Relaxed structures: PtSn with Pb on 5 of 10 Sn sites

The cell and atoms relaxed within their starting symmetry. The learned potential PET-MAD chose the sites of any additives.

The crystal (Pb5Pt10Sn5), relaxed in r2SCAN:
20
Lattice="6.9371 -0.0114 0.0577 -0.0117 7.3381 -0.0035 -0.5783 -3.6719 8.3664" pbc="T T T"
Pt 3.522 3.634 0.09
Sn 2.371 1.222 0.835
Sn 5.833 2.439 0.866
Pt 4.691 0.073 1.649
Pt 1.258 3.511 1.695
Pb 0.161 6.094 2.479
Pb 3.618 4.889 2.589
Pt 2.544 0.136 3.355
Pt 6.011 3.523 3.388
Sn 4.903 1.189 4.197
Sn 1.425 2.453 4.228
Pt 0.293 0.094 4.959
Pt 3.801 3.498 5.071
Pb 6.18 -2.444 5.886
Pb 2.706 -1.221 5.866
Pt 5.071 0.081 6.738
Pt 1.668 3.645 6.766
Pb 0.539 1.22 7.565
Sn 3.998 2.435 7.593
Pt 6.352 -3.597 8.422
